MgZnPI (Pmm2)

MgZnPI was derived from MgCuPI (Pmm2; itself a randomly generated crystal) by replacing Cu by Zn.

We optimised the atoms and lattice with plane-wave r2SCAN in VASP, keeping the symmetry. We then ran LDA (GPAW) on the result. For comparison we relaxed it with PBEsol (Quantum ESPRESSO) and the machine-learned potential MACE-MPA-0.

Computing times, on virtual CPUs of a shared Intel Xeon server
Method | k-points | One run
r2SCAN (VASP) | 11×9×6 | not given
r2SCAN (GPAW) | 11×9×6 | 2.6 min on 8 CPUs
PBEsol (Quantum ESPRESSO) | 11×9×6 | not given
LDA (GPAW) | 11×9×6 | 5.1 min on 2 CPUs
SCAN (GPAW) | 11×9×6 | 4.5 min on 4 CPUs
MACE-MPA-0 | n/a | under 1 s on 1 CPU
One run is the wall time to compute the 4-atom cell from scratch, at fixed geometry with those k-points, plus any analysis of its bands, orbitals and charges, which differs between methods.

Spin-orbit coupling is left out of the properties listed below, though the crystal holds I. The formation energy's elemental references include the I2 molecule and orthorhombic P.

The crystal is orthorhombic (Pmm2). Its primitive cell in extended XYZ format, in Å:
4
Lattice="4.1295 0 0 0 -4.3186 0 0 0 -6.258" pbc="T T T"
Mg 2.065 -2.159 -5.427
P 2.065 0 -4.193
Zn 0 0 -3.226
I 0 -2.159 -1.148

Mg has 2 I at 2.86 and 2 P at 2.49 Å; Zn has 2 I at 3.00 and 2 P at 2.28 Å.

At 0 K, MACE-MPA-0 finds no imaginary vibration in a supercell of 32 atoms.

Property | r2SCAN | PBEsol | MACE-MPA-0 | LDA
Band gap (eV) | 1.84 | 1.44 | n/a | 1.41
Formation energy (eV/atom) | −0.682 | −0.549 | −0.597 | n/a
Volume per atom (Å³) | 27.90 | 27.27 | 28.67 | n/a
Bulk modulus (GPa) | n/a | n/a | 32 | n/a
Harmonic-mean electron mass (m_e) | 0.345 | 0.342 | n/a | 0.342

In r2SCAN the gap is indirect; the valence edge is mainly P p.